Relaxed structures from a DFT study of an O vacancy near the interface of amorphous SiO2 on amorphous InGaZnO4 (model 2)

They can include metastable forms and reference structures, such as a clean host or a free molecule. Learned potentials proposed many of the starting structures, and made any amorphous part.

A periodic cell (Ga20In20O149Si35Zn20), relaxed in r2SCAN:
244
Lattice="11 0 0 0 11 0 0 0 26.7144" pbc="T T T"
In 8.454 5.973 0.099
O 3.352 9.082 0.084
In 0.247 8.627 0.196
O 6.947 1.638 0.295
O 7.346 4.126 0.438
Zn 10.618 3.686 0.64
O 6.877 7.188 0.803
O 9.728 10.232 0.892
Ga 2.539 10.637 1.047
Zn 2.842 7.549 1.23
O 6.647 9.642 1.182
O 9.757 7.562 1.253
Zn 6.002 0.479 1.395
O 9.452 2.324 1.595
Zn 2.235 2.653 1.671
O 4.069 6.186 1.695
O 4.198 0.05 1.842
O 1.495 9.219 1.808
O 1.522 0.914 2.102
O 0.897 4.204 2.081
O 9.076 5.211 2.1
Zn 10.456 0.755 2.307
In 8.485 9.084 2.292
Zn 10.801 6.299 2.354
In 7.866 3.359 2.465
In 5.821 6.643 2.577
O 1.571 6.852 2.862
O 3.428 3.297 2.982
O 6.53 1.857 3.219
In 2.9 5.262 3.229
O 8.947 10.781 3.443
O 7.549 7.554 3.535
Ga 4.539 10.216 3.468
O 6.748 4.987 3.616
Ga 1.646 8.569 3.625
O 3.544 8.701 3.718
Ga 8.536 5.839 3.842
In 0.087 3.617 3.91
O 6.327 10.128 3.874
Zn 4.751 2.34 3.983
Zn 1.879 0.807 4.162
O 0.129 1.627 4.229
Ga 7.337 0.612 4.412
O 9.1 3.949 4.385
O 4.472 6.25 4.423
O 10.164 6.543 4.381
O 3.807 0.585 4.487
O 0.907 9.984 4.591
Zn 10.084 0.076 5.087
O 1.579 4.645 5.113
Zn 6.859 8.619 5.176
Ga 5.739 5.099 5.314
O 4.565 3.606 5.55
Ga 3.714 7.687 5.475
O 1.785 7.755 5.533
O 8.595 1.283 5.612
O 5.001 8.978 6.025
Ga 2.786 3.587 6.148
O 6.626 6.691 6.143
O 8.313 9.528 6.095
O 6.138 0.952 6.23
In 0.263 6.31 6.152
O 2.371 1.777 6.299
In 9.004 3.187 6.405
O 7.028 4.184 6.41
Ga 1.071 9.463 6.447
In 4.259 0.063 6.511
O 10.96 10.95 6.892
O 3.945 6.629 7.041
O 9.537 5.267 7.098
Zn 7.827 0.335 7.268
Zn 6.132 2.65 7.276
Ga 7.725 5.755 7.326
O 2.655 9.868 7.274
Ga 0.88 1.448 7.396
O 10.877 2.988 7.375
O 10.864 8.289 7.439
Zn 5.536 7.689 7.527
Ga 9.042 8.807 7.586
O 2.815 4.082 7.906
O 8.032 2.221 8.119
O 1.046 6.055 8.198
O 8.2 7.361 8.349
Ga 2.948 5.916 8.383
O 4.409 0.579 8.596
Zn 10.958 4.465 8.645
O 8.349 10.091 8.786
Zn 3.319 2.46 8.868
O 5.388 3.028 9.007
O 1.639 1.401 9.078
O 7.166 5.213 9.069
O 5.392 8.681 9.091
Ga 0.643 7.79 9.235
In 3.522 9.679 9.176
O 2.55 7.716 9.557
Ga 8.577 2.663 9.803
O 4.139 5.724 9.83
Ga 8.688 6.147 9.819
Ga 5.627 4.613 9.918
O 0.478 9.546 10.038
Zn 9.811 10.549 10.021
O 9.475 4.352 10.126
O 9.943 1.482 10.163
O 10.304 7.042 10.237
In 7.015 8.927 10.318
In 5.25 1.301 10.438
Ga 0.678 1.967 10.514
O 3.666 2.604 10.847
O 1.038 3.783 10.83
O 7.331 2.121 11.091
O 3.482 10.559 11.067
Ga 3.682 7.058 11.15
O 7.857 7.096 11.182
O 6.082 10.595 11.342
O 8.718 9.716 11.53
Ga 2.736 3.895 11.66
O 5.872 4.714 11.748
In 1.553 10.082 11.744
Zn 10.577 4.655 11.886
O 5.281 7.838 11.901
O 0.896 1.068 12.089
In 9.646 7.92 12.248
O 2.969 5.662 12.257
O 2.687 8.245 12.291
In 7.633 0.383 12.449
Zn 6.89 3.359 12.654
O 10.769 6.274 12.841
In 6.668 6.382 12.778
In 4.383 9.627 12.785
Zn 1.453 7.015 13.187
O 0.285 9.036 13.313
O 2.598 3.383 13.428
O 6.18 1.806 13.489
O 8.066 4.706 13.477
O 10.322 3.423 13.553
O 9.006 0.743 13.839
O 8.15 7.56 13.828
O 2.42 10.477 13.805
In 0.941 2.075 13.872
O 5.582 10.46 14.234
In 3.449 5.039 14.29
O 5.279 6.16 14.438
Si 9.162 4.069 14.518
Si 1.121 9.831 14.495
Si 5.603 0.986 14.777
O 0.153 0.041 15.021
O 2.162 6.477 15.093
Si 9.508 10.995 15.149
O 4.145 1.548 15.228
O 8.892 9.527 15.312
O 8.289 3.034 15.415
Si 8.171 8.098 15.353
O 9.861 5.015 15.648
O 4.03 8.204 15.608
O 1.607 2.473 15.718
Si 5.294 7.191 15.726
O 6.617 8.069 15.84
O 1.44 8.892 15.764
O 6.584 1.179 16.072
Si 3.127 2.386 16.146
Si 2.524 7.742 16.063
O 3.828 3.963 16.221
O 9.174 0.805 16.497
Si 7.979 1.887 16.508
O 8.973 7.266 16.466
Si 9.449 5.823 16.988
O 5.042 6.206 16.986
Si 4.639 4.723 17.471
O 3.104 1.838 17.649
O 2.559 7.491 17.645
O 5.945 3.895 17.835
O 8.252 5.112 17.814
O 8.007 2.479 18.016
O 10.671 6.038 18.025
Si 7.427 3.906 18.497
O 0.653 0.817 18.567
Si 1.998 1.743 18.817
O 3.7 4.784 18.755
O 1.459 3.203 19.229
Si 2.536 7.886 19.217
O 10.05 9.637 19.191
O 2.912 9.432 19.475
Si 10.853 6.436 19.592
Si 10.843 10.977 19.706
O 1.075 7.475 19.754
O 2.913 1.072 19.973
O 7.394 4.062 20.099
O 3.594 7.017 20.061
Si 3.793 5.432 20.248
O 9.569 7.223 20.187
O 0.098 5.087 20.45
Si 9.332 8.803 20.421
O 9.706 0.753 20.597
Si 1.24 3.958 20.642
O 7.728 9.034 20.645
Si 2.6 10.606 20.566
O 1.006 10.571 20.785
O 5.232 5.277 20.909
O 2.621 4.701 21.089
Si 6.566 4.532 21.424
O 0.818 2.824 21.702
O 9.97 9.469 21.793
O 3.406 10.482 21.926
Si 9.506 0.041 22.078
O 6.063 3.224 22.227
Si 7.307 9.297 22.221
O 7.419 5.502 22.359
O 5.731 9.531 22.425
O 8.005 10.741 22.637
Si 4.607 10.545 22.985
O 10.234 1.084 23.069
Si 0.232 2.366 23.134
O 7.77 8.005 23.06
O 5.233 1.009 23.242
Si 8.044 6.469 23.526
Si 5.519 2.555 23.576
O 9.658 6.171 23.559
O 10.488 3.661 23.752
O 1.465 1.874 24.065
O 4.126 3.199 24.159
O 1.119 5.726 24.245
Si 10.593 5.153 24.383
O 3.973 10.056 24.379
O 3.146 7.545 24.64
O 6.628 2.85 24.743
O 7.492 6.152 24.984
O 10.508 9.497 25.229
Si 2.214 6.359 25.251
Si 3.964 8.775 25.341
Si 3.681 3.645 25.649
O 5.521 8.416 25.601
Si 1.367 1.622 25.663
O 3.225 5.169 25.685
O 8.062 8.986 25.865
Si 9.217 10.181 25.925
O 10.184 5.049 25.975
O 1.862 0.195 26.149
O 10.946 2.129 26.209
O 2.461 2.747 26.318
Si 6.462 3.034 26.355
Zn 9.018 1.384 26.499
O 1.478 6.931 26.583
O 4.897 3.347 26.668
Si 6.711 8.575 26.652

A periodic cell (Ga20In20O149Si35Zn20, charge +1, net moment 1 μB), relaxed in r2SCAN:
244
Lattice="11 0 0 0 11 0 0 0 26.7144" pbc="T T T"
In 0.042 9.052 0.055
O 7.043 1.523 0.172
In 8.441 5.886 0.161
O 3.447 9.069 0.184
Zn 9.046 1.168 0.252
O 7.257 4.05 0.529
Zn 10.72 3.546 0.622
O 6.8 7.128 0.71
O 6.785 9.674 0.979
O 9.775 10.531 0.971
O 9.685 7.756 1.139
Ga 2.55 10.54 1.154
Zn 2.656 7.569 1.272
Zn 6.057 0.467 1.442
O 3.988 6.254 1.659
O 4.236 0.056 1.837
O 9.539 2.418 1.793
Zn 2.355 2.554 1.751
O 1.397 9.193 1.833
O 1.022 4.077 2.018
O 9.105 5.332 2.114
O 1.615 0.861 2.179
In 8.493 9.212 2.235
Zn 10.704 6.572 2.319
Zn 10.565 0.723 2.462
In 5.753 6.673 2.544
In 7.883 3.435 2.571
O 3.593 3.351 2.904
O 1.487 6.834 2.908
O 6.559 1.871 3.184
In 2.857 5.248 3.174
O 7.491 7.631 3.439
Ga 4.521 10.234 3.489
O 8.92 10.801 3.513
O 6.749 5.053 3.604
Ga 1.592 8.581 3.658
O 3.496 8.733 3.7
In 0.052 3.616 3.797
O 6.332 10.175 3.765
Ga 8.502 5.968 3.854
Zn 4.789 2.362 4.009
O 0.131 1.642 4.249
Zn 1.89 0.835 4.311
Ga 7.336 0.64 4.435
O 9.123 4.066 4.393
O 4.445 6.264 4.385
O 10.083 6.746 4.398
O 3.838 0.616 4.51
O 0.886 10.014 4.628
O 1.546 4.643 5.05
Zn 10.056 0.085 5.149
Zn 6.88 8.663 5.111
Ga 5.715 5.141 5.304
Ga 3.703 7.702 5.444
O 1.775 7.771 5.534
O 8.607 1.363 5.608
O 4.553 3.633 5.555
O 5.014 9.004 5.948
Ga 2.754 3.618 6.12
In 0.231 6.337 6.123
O 6.644 6.734 6.09
O 8.3 9.583 6.081
O 6.164 0.976 6.19
O 2.324 1.808 6.259
In 9.023 3.254 6.412
O 7.019 4.224 6.382
In 4.303 0.056 6.518
Ga 1.064 9.487 6.473
O 10.955 10.98 6.931
O 3.972 6.652 7.006
O 9.529 5.317 7.086
Zn 7.853 0.398 7.278
Zn 6.136 2.692 7.254
Ga 7.716 5.797 7.304
O 2.673 9.879 7.254
Ga 0.866 1.492 7.411
O 10.873 3.033 7.414
O 10.847 8.317 7.431
Zn 5.554 7.738 7.479
Ga 9.026 8.841 7.57
O 2.8 4.113 7.878
O 8.028 2.269 8.111
O 1.052 6.088 8.168
O 8.175 7.402 8.339
Ga 2.958 5.953 8.35
O 4.414 0.61 8.573
Zn 0.01 4.495 8.695
O 8.349 10.129 8.77
Zn 3.327 2.504 8.855
O 5.387 3.057 8.986
O 7.172 5.237 9.045
O 5.398 8.733 9.037
O 1.656 1.433 9.075
Ga 0.643 7.809 9.217
In 3.518 9.707 9.168
O 2.556 7.736 9.527
Ga 8.585 2.69 9.798
O 4.152 5.75 9.796
Ga 8.69 6.168 9.802
Ga 5.636 4.639 9.904
O 0.487 9.568 10.018
Zn 9.815 10.564 10.006
O 9.947 1.499 10.148
O 9.471 4.376 10.136
O 10.306 7.059 10.218
In 7.011 8.94 10.291
In 5.259 1.333 10.419
Ga 0.678 1.982 10.508
O 3.673 2.635 10.833
O 1.023 3.808 10.809
O 3.474 10.591 11.049
O 7.337 2.144 11.083
Ga 3.684 7.073 11.118
O 7.861 7.114 11.169
O 6.079 10.617 11.306
O 8.716 9.73 11.508
Ga 2.72 3.906 11.647
O 5.893 4.734 11.735
In 1.549 10.106 11.731
Zn 10.558 4.662 11.902
O 5.288 7.858 11.855
O 0.894 1.095 12.09
O 2.97 5.675 12.225
In 9.642 7.937 12.236
O 2.691 8.259 12.26
In 7.63 0.393 12.425
Zn 6.905 3.379 12.654
In 4.386 9.642 12.744
O 10.762 6.29 12.836
In 6.671 6.406 12.764
Zn 1.451 7.032 13.148
O 0.285 9.054 13.289
O 2.575 3.406 13.42
O 6.186 1.819 13.475
O 8.062 4.726 13.516
O 10.325 3.453 13.598
O 8.978 0.727 13.847
O 8.151 7.573 13.828
O 2.426 10.48 13.79
In 0.936 2.09 13.885
O 5.596 10.458 14.189
In 3.455 5.064 14.25
O 5.266 6.206 14.41
Si 1.122 9.843 14.475
Si 9.156 4.089 14.56
Si 5.613 0.977 14.747
O 0.156 0.058 14.999
O 2.155 6.488 15.06
Si 9.513 10.985 15.144
O 4.154 1.529 15.211
O 8.94 9.501 15.339
O 8.282 3.032 15.432
Si 8.156 8.103 15.355
O 4.012 8.218 15.633
O 1.631 2.446 15.736
O 9.836 5.013 15.733
Si 5.287 7.218 15.711
O 1.421 8.901 15.748
O 6.593 8.124 15.812
O 6.589 1.146 16.049
Si 2.499 7.745 16.04
Si 3.161 2.392 16.123
O 3.865 3.969 16.159
O 9.184 0.794 16.498
Si 7.974 1.86 16.494
O 8.877 7.245 16.506
O 5.08 6.203 16.962
Si 9.379 5.825 17.058
Si 4.631 4.729 17.43
O 2.5 7.469 17.622
O 3.187 1.91 17.658
O 5.89 3.875 17.893
O 8.202 5.077 17.885
O 7.963 2.429 18.012
O 10.542 6.116 18.153
O 0.795 0.723 18.486
Si 7.385 3.841 18.518
O 3.613 4.819 18.659
Si 2.072 1.734 18.799
Si 2.532 7.88 19.182
O 1.43 3.138 19.269
O 10.011 9.686 19.325
O 2.914 9.43 19.423
Si 10.941 0 19.658
Si 10.843 6.467 19.705
O 1.096 7.478 19.793
O 2.965 1.054 19.975
O 3.619 7.033 20.012
O 7.375 3.908 20.137
Si 3.777 5.44 20.153
O 9.905 1.008 20.43
O 0.111 5.073 20.501
O 9.657 7.324 20.451
Si 2.642 10.58 20.539
Si 9.336 8.895 20.596
Si 1.27 3.944 20.661
O 5.235 5.235 20.747
O 1.041 10.552 20.792
O 7.713 9.047 20.872
O 2.644 4.719 21.046
Si 6.473 4.441 21.377
O 0.988 2.811 21.784
Si 9.462 0.479 21.894
O 9.815 9.833 21.915
O 3.496 10.394 21.87
O 7.842 0.407 22.157
O 5.878 3.207 22.234
Si 7.34 9.858 22.235
O 7.273 5.463 22.321
O 5.834 9.678 22.695
O 10.113 1.402 23.02
Si 4.504 10.557 23.1
Si 0.486 2.263 23.207
O 8.551 7.6 23.248
O 5.023 1.047 23.404
O 9.617 5.261 23.418
Si 8.181 5.997 23.535
Si 5.36 2.61 23.628
O 1.459 1.293 24.074
O 3.979 3.291 24.194
O 0.327 3.518 24.174
O 0.983 6.007 24.288
Si 8.919 8.761 24.308
O 3.773 9.952 24.388
Si 10.756 4.971 24.505
O 6.519 2.891 24.745
O 10.396 9.093 24.742
O 3.233 7.372 24.831
O 7.582 5.887 24.992
Si 2.088 6.377 25.41
Si 3.941 8.716 25.416
O 5.532 8.475 25.497
O 8.036 8.716 25.643
Si 1.241 1.298 25.7
Si 3.507 3.519 25.73
O 2.8 4.96 25.896
O 10.217 4.947 26.051
O 10.812 1.866 26.204
O 2.414 2.382 26.293
O 1.533 10.825 26.287
Si 6.424 2.965 26.375
O 1.31 7.146 26.603
Si 6.711 8.508 26.566
O 4.814 3.204 26.668

A periodic cell (Ga20In20O149Si35Zn20, charge +2), relaxed in r2SCAN:
244
Lattice="11 0 0 0 11 0 0 0 26.7144" pbc="T T T"
In 0.049 9.03 0.112
O 3.273 9.092 0.072
Zn 9.107 1.208 0.279
O 7.117 1.553 0.264
In 8.532 5.968 0.304
O 7.36 4.127 0.434
Zn 10.679 3.667 0.657
O 6.869 7.175 0.694
O 9.758 10.527 0.967
Ga 2.507 10.584 1.114
Zn 2.63 7.558 1.227
O 9.658 7.764 1.181
O 6.582 9.662 1.163
Zn 6.033 0.568 1.523
O 4.013 6.315 1.664
O 4.199 0.059 1.809
O 9.543 2.465 1.825
Zn 2.323 2.585 1.796
O 1.385 9.205 1.813
O 1.004 4.126 2.03
O 1.579 0.88 2.167
O 9.158 5.326 2.185
In 8.439 9.263 2.275
Zn 10.699 6.625 2.443
Zn 10.548 0.75 2.503
In 7.888 3.451 2.62
In 5.757 6.725 2.582
O 3.604 3.399 2.883
O 1.511 6.876 2.904
O 6.533 1.903 3.199
In 2.874 5.289 3.193
O 7.496 7.655 3.458
Ga 4.512 10.266 3.476
O 8.905 10.857 3.516
O 6.753 5.077 3.608
Ga 1.614 8.61 3.671
O 3.504 8.762 3.711
In 0.049 3.646 3.823
O 6.319 10.218 3.819
Ga 8.493 5.977 3.934
Zn 4.755 2.403 4.035
Zn 1.88 0.855 4.343
O 0.13 1.669 4.268
O 9.114 4.085 4.43
O 4.454 6.301 4.391
O 10.081 6.777 4.429
O 3.832 0.645 4.506
Ga 7.304 0.687 4.493
O 0.882 10.034 4.625
O 1.545 4.675 5.056
Zn 6.876 8.7 5.15
Zn 10.033 0.099 5.174
Ga 5.699 5.168 5.337
Ga 3.706 7.731 5.47
O 1.78 7.79 5.542
O 8.609 1.402 5.63
O 4.525 3.675 5.556
O 5.016 9.023 5.978
Ga 2.736 3.648 6.147
O 6.657 6.76 6.085
O 8.327 9.611 6.084
O 6.165 1.007 6.203
In 0.228 6.36 6.172
O 2.321 1.832 6.263
O 7.003 4.246 6.396
In 4.304 0.078 6.525
In 9.039 3.288 6.461
Ga 1.064 9.508 6.482
O 10.96 0.002 6.933
O 3.994 6.647 7.006
O 9.514 5.351 7.063
Zn 7.874 0.428 7.314
Zn 6.155 2.711 7.291
Ga 7.714 5.822 7.318
O 2.677 9.897 7.256
Ga 0.869 1.511 7.425
O 10.897 3.069 7.447
O 10.853 8.335 7.44
Zn 5.561 7.752 7.505
Ga 9.029 8.859 7.587
O 2.787 4.133 7.907
O 8.04 2.294 8.133
O 1.061 6.105 8.192
Ga 2.973 5.983 8.368
O 8.169 7.424 8.351
O 4.428 0.622 8.579
Zn 0.141 4.46 8.802
O 8.358 10.148 8.783
Zn 3.343 2.516 8.868
O 5.387 3.069 9.007
O 1.675 1.435 9.078
O 7.187 5.245 9.054
O 5.401 8.747 9.06
Ga 0.655 7.831 9.236
In 3.52 9.728 9.18
O 2.571 7.752 9.529
Ga 8.603 2.704 9.825
O 4.175 5.775 9.8
Ga 8.708 6.174 9.811
Ga 5.649 4.654 9.916
O 0.509 9.588 10.03
Zn 9.824 10.567 10.029
O 9.964 1.505 10.151
O 9.486 4.388 10.153
O 10.31 7.085 10.223
In 7.01 8.937 10.325
In 5.258 1.33 10.444
Ga 0.699 1.971 10.518
O 3.67 2.634 10.847
O 1.035 3.818 10.774
O 7.344 2.143 11.09
Ga 3.71 7.088 11.131
O 3.491 10.607 11.065
O 7.874 7.11 11.184
O 6.091 10.621 11.335
O 8.727 9.731 11.523
Ga 2.729 3.923 11.646
O 5.883 4.742 11.747
In 1.567 10.108 11.755
Zn 10.556 4.657 11.913
O 5.312 7.868 11.874
O 0.908 1.097 12.101
O 2.987 5.687 12.226
In 9.654 7.937 12.253
O 2.713 8.271 12.269
In 7.651 0.398 12.443
Zn 6.887 3.374 12.65
O 10.784 6.289 12.828
In 6.687 6.403 12.782
In 4.406 9.655 12.766
Zn 1.468 7.038 13.153
O 0.301 9.05 13.313
O 2.563 3.426 13.416
O 6.209 1.811 13.491
O 8.06 4.71 13.498
O 10.314 3.422 13.567
O 8.172 7.566 13.848
O 2.432 10.488 13.81
O 8.996 0.733 13.869
In 0.943 2.088 13.895
O 5.608 10.458 14.226
In 3.471 5.066 14.255
O 5.286 6.197 14.434
Si 9.152 4.064 14.532
Si 1.132 9.844 14.501
Si 5.625 0.982 14.767
O 0.165 0.057 15.031
O 2.174 6.493 15.056
O 4.159 1.546 15.19
Si 9.519 10.992 15.171
Si 8.185 8.098 15.374
O 8.94 9.511 15.358
O 8.287 3.038 15.45
O 4.036 8.216 15.649
O 1.641 2.479 15.736
O 9.856 5.008 15.664
Si 5.307 7.212 15.734
O 1.445 8.903 15.773
O 6.629 8.093 15.852
Si 2.522 7.741 16.046
O 6.582 1.175 16.084
Si 3.172 2.399 16.117
O 3.892 3.967 16.181
O 9.18 0.802 16.524
Si 7.977 1.876 16.524
O 8.952 7.25 16.509
Si 9.445 5.806 17.002
O 5.08 6.208 16.992
Si 4.649 4.73 17.454
O 3.191 1.876 17.637
O 2.522 7.428 17.625
O 5.93 3.919 17.941
O 8.274 5.095 17.877
O 7.983 2.459 18.046
O 10.681 6.009 18.036
O 0.763 0.731 18.475
Si 7.434 3.891 18.532
O 3.637 4.783 18.695
Si 2.071 1.706 18.77
O 10.105 9.584 19.137
O 1.448 3.112 19.249
Si 2.535 7.837 19.182
O 2.926 9.385 19.414
Si 10.883 6.361 19.597
Si 10.936 10.928 19.609
O 1.092 7.415 19.779
O 2.975 1.026 19.936
O 3.606 6.994 20.045
O 7.428 4.04 20.166
Si 3.753 5.401 20.188
O 9.602 7.164 20.231
Si 9.393 8.754 20.35
O 9.801 0.749 20.48
O 0.094 5.005 20.459
Si 2.658 10.557 20.506
Si 1.254 3.886 20.646
O 7.756 8.935 20.601
O 1.057 10.531 20.745
O 5.194 5.207 20.848
O 2.617 4.666 21.067
Si 6.483 4.464 21.404
O 9.975 9.462 21.728
O 0.908 2.767 21.76
O 3.524 10.404 21.836
Si 9.578 0.058 21.942
Si 7.353 9.408 22.092
O 6.027 3.201 22.286
O 7.199 5.579 22.413
O 5.827 9.455 22.528
O 8.034 10.829 22.469
O 10.294 0.981 23.026
Si 4.613 10.467 23
O 8.1 8.144 23.097
Si 0.311 2.242 23.154
O 5.235 0.932 23.311
O 9.71 5.827 23.268
Si 8.224 6.38 23.292
Si 5.489 2.499 23.635
O 10.525 3.477 23.822
O 1.459 1.684 24.149
O 4.098 3.128 24.232
O 1.083 5.619 24.288
O 3.885 9.907 24.316
Si 10.606 4.982 24.373
O 3.106 7.362 24.728
O 6.637 2.832 24.757
Si 8.672 8.341 24.759
O 8.074 6.746 24.918
O 10.197 8.606 24.931
Si 2.107 6.249 25.386
Si 3.848 8.671 25.353
O 5.393 8.287 25.62
Si 1.248 1.443 25.744
O 7.725 9.219 25.67
Si 3.629 3.47 25.753
O 3.007 4.95 25.871
O 10.055 4.968 25.917
O 10.829 2.03 26.239
O 1.47 10.921 26.235
O 2.486 2.418 26.376
Si 6.529 2.963 26.384
O 1.298 6.991 26.576
O 4.929 3.179 26.697
Si 6.555 8.598 26.666

A periodic cell (Ga20In20O149Si35Zn20, charge +2), relaxed in r2SCAN:
244
Lattice="11 0 0 0 11 0 0 0 26.7144" pbc="T T T"
In 0.088 9.056 0.077
O 3.371 9.089 0.081
O 7.158 1.518 0.228
In 8.463 5.948 0.194
Zn 9.15 1.241 0.306
O 7.393 4.063 0.503
Zn 10.714 3.69 0.705
O 6.847 7.201 0.716
O 9.825 10.556 0.95
O 9.697 7.786 1.113
O 6.724 9.713 1.056
Ga 2.567 10.59 1.113
Zn 2.653 7.573 1.216
Zn 6.094 0.549 1.527
O 4.016 6.317 1.665
O 4.254 0.057 1.807
Zn 2.374 2.588 1.833
O 1.431 9.217 1.784
O 9.594 2.473 1.856
O 1.053 4.134 2.07
O 9.14 5.372 2.129
O 1.629 0.881 2.178
In 8.499 9.256 2.238
Zn 10.702 6.62 2.371
Zn 10.597 0.747 2.506
In 7.914 3.469 2.61
In 5.766 6.734 2.573
O 3.65 3.418 2.907
O 1.506 6.885 2.875
O 6.569 1.907 3.189
In 2.875 5.3 3.187
O 7.516 7.673 3.444
Ga 4.532 10.266 3.478
O 8.937 10.846 3.498
O 6.769 5.094 3.604
Ga 1.623 8.611 3.649
O 3.515 8.766 3.702
In 0.073 3.641 3.843
O 6.344 10.22 3.778
Ga 8.514 6.001 3.886
Zn 4.799 2.405 4.041
Zn 1.909 0.851 4.343
O 0.159 1.664 4.277
O 9.136 4.105 4.41
O 4.463 6.304 4.39
O 10.101 6.786 4.403
O 3.858 0.65 4.503
Ga 7.335 0.68 4.467
O 0.897 10.033 4.608
O 1.568 4.684 5.061
Zn 6.897 8.703 5.125
Zn 10.05 0.094 5.164
Ga 5.723 5.176 5.318
Ga 3.716 7.737 5.461
O 1.788 7.792 5.525
O 8.625 1.401 5.612
O 4.563 3.672 5.575
O 5.036 9.031 5.956
Ga 2.764 3.653 6.139
In 0.236 6.368 6.149
O 6.664 6.767 6.084
O 8.335 9.619 6.075
O 6.178 1.009 6.188
O 2.346 1.836 6.261
In 9.039 3.29 6.439
O 7.027 4.253 6.384
In 4.321 0.078 6.52
Ga 1.077 9.502 6.466
O 10.977 10.998 6.921
O 3.991 6.67 7.009
O 9.531 5.351 7.073
O 2.692 9.888 7.24
Zn 7.873 0.433 7.298
Zn 6.147 2.725 7.266
Ga 7.726 5.827 7.309
Ga 0.88 1.513 7.405
O 10.897 3.063 7.42
O 10.857 8.337 7.428
Zn 5.572 7.759 7.49
Ga 9.036 8.865 7.576
O 2.798 4.138 7.898
O 8.035 2.297 8.117
O 1.06 6.109 8.18
O 8.178 7.43 8.346
Ga 2.97 5.986 8.359
O 4.43 0.615 8.575
Zn 0.092 4.482 8.751
O 8.357 10.152 8.773
Zn 3.34 2.521 8.861
O 5.387 3.067 8.993
O 7.176 5.257 9.043
O 1.674 1.439 9.064
O 5.403 8.744 9.052
Ga 0.648 7.826 9.226
In 3.519 9.72 9.168
O 2.564 7.752 9.532
Ga 8.59 2.702 9.811
O 4.159 5.768 9.801
Ga 8.698 6.176 9.806
Ga 5.64 4.654 9.902
O 0.499 9.583 10.02
Zn 9.821 10.569 10.019
O 9.953 1.507 10.138
O 9.477 4.386 10.135
O 10.307 7.076 10.221
In 7.015 8.938 10.308
In 5.253 1.325 10.431
Ga 0.689 1.975 10.496
O 3.671 2.632 10.841
O 1.03 3.813 10.775
O 7.334 2.137 11.083
Ga 3.694 7.08 11.131
O 3.481 10.598 11.054
O 7.863 7.109 11.181
O 6.082 10.612 11.333
O 8.723 9.728 11.515
Ga 2.723 3.917 11.641
O 5.869 4.737 11.734
In 1.557 10.099 11.744
Zn 10.555 4.658 11.891
O 5.295 7.856 11.876
O 0.889 1.085 12.074
O 2.97 5.681 12.23
In 9.641 7.929 12.249
O 2.699 8.265 12.271
In 7.645 0.398 12.428
Zn 6.849 3.361 12.644
In 4.397 9.649 12.749
O 10.767 6.279 12.83
In 6.667 6.394 12.775
Zn 1.45 7.036 13.151
O 0.289 9.036 13.313
O 2.555 3.41 13.412
O 6.176 1.793 13.485
O 10.287 3.409 13.537
O 8.027 4.696 13.492
O 8.155 7.547 13.848
O 2.409 10.493 13.799
O 8.979 0.712 13.865
In 0.918 2.077 13.861
O 5.559 10.444 14.24
In 3.441 5.056 14.258
O 5.265 6.174 14.443
Si 9.127 4.042 14.509
Si 1.119 9.838 14.494
Si 5.589 0.971 14.766
O 0.144 0.039 15.031
O 2.155 6.491 15.066
O 4.132 1.55 15.214
Si 9.501 10.969 15.166
O 8.268 3.006 15.423
Si 8.178 8.071 15.376
O 8.917 9.491 15.36
O 1.582 2.464 15.712
O 9.83 4.975 15.652
Si 5.292 7.181 15.748
O 4.03 8.198 15.678
O 1.445 8.908 15.773
O 6.626 8.044 15.875
O 6.558 1.154 16.076
Si 3.106 2.384 16.116
Si 2.508 7.736 16.054
O 3.801 3.959 16.212
O 9.156 0.776 16.52
Si 7.956 1.852 16.502
O 8.974 7.233 16.504
Si 9.409 5.767 16.987
O 5.045 6.18 17.006
Si 4.602 4.704 17.465
O 3.076 1.831 17.63
O 2.48 7.432 17.64
O 8.195 5.083 17.826
O 5.88 3.853 17.886
O 7.97 2.442 18.022
O 10.631 5.907 18.053
Si 7.38 3.864 18.49
O 0.628 0.795 18.62
O 3.641 4.772 18.745
Si 2.001 1.722 18.806
Si 2.464 7.82 19.198
O 1.439 3.15 19.28
O 10.122 9.574 19.253
O 2.783 9.384 19.459
Si 10.828 6.296 19.602
O 1.021 7.37 19.779
Si 10.874 10.942 19.754
O 2.928 1.028 19.944
O 7.361 4.008 20.114
O 3.548 7.001 20.068
Si 3.745 5.411 20.23
O 9.535 7.113 20.201
Si 9.46 8.687 20.447
O 0.057 4.982 20.52
Si 2.628 10.573 20.547
Si 1.241 3.889 20.697
O 9.694 0.562 20.765
O 7.856 9.024 20.79
O 5.188 5.253 20.897
O 1.031 10.616 20.891
O 2.603 4.672 21.111
Si 6.498 4.483 21.395
O 0.886 2.731 21.777
O 3.583 10.412 21.813
O 10.156 9.24 21.853
Si 9.849 10.822 22.208
O 6.028 3.221 22.284
O 7.335 5.547 22.31
Si 7.372 9.182 22.297
O 5.879 9.534 22.594
Si 4.612 10.52 23.028
O 10.42 0.912 23.204
Si 0.357 2.277 23.227
O 8.407 10.286 23.169
O 5.249 0.972 23.322
O 8.048 7.957 23.275
O 9.68 5.951 23.529
Si 8.089 6.176 23.569
Si 5.506 2.549 23.65
O 10.533 3.518 23.829
O 1.549 1.784 24.193
O 4.123 3.175 24.256
O 1.141 5.618 24.29
O 3.852 9.937 24.304
Si 8.877 9.043 24.397
Si 10.647 5.013 24.451
O 3.215 7.366 24.731
O 10.392 9.039 24.737
O 6.669 2.827 24.761
O 7.52 6.043 25.016
Si 2.168 6.28 25.37
Si 3.927 8.698 25.351
O 5.516 8.448 25.516
O 7.95 9.027 25.662
Si 1.316 1.486 25.785
Si 3.672 3.511 25.787
O 3.047 4.989 25.906
O 10.167 4.979 26.009
O 1.565 10.959 26.232
O 10.881 2.049 26.255
O 2.535 2.465 26.426
Si 6.567 2.946 26.393
O 1.334 7.072 26.513
Si 6.67 8.591 26.61
O 4.974 3.186 26.71
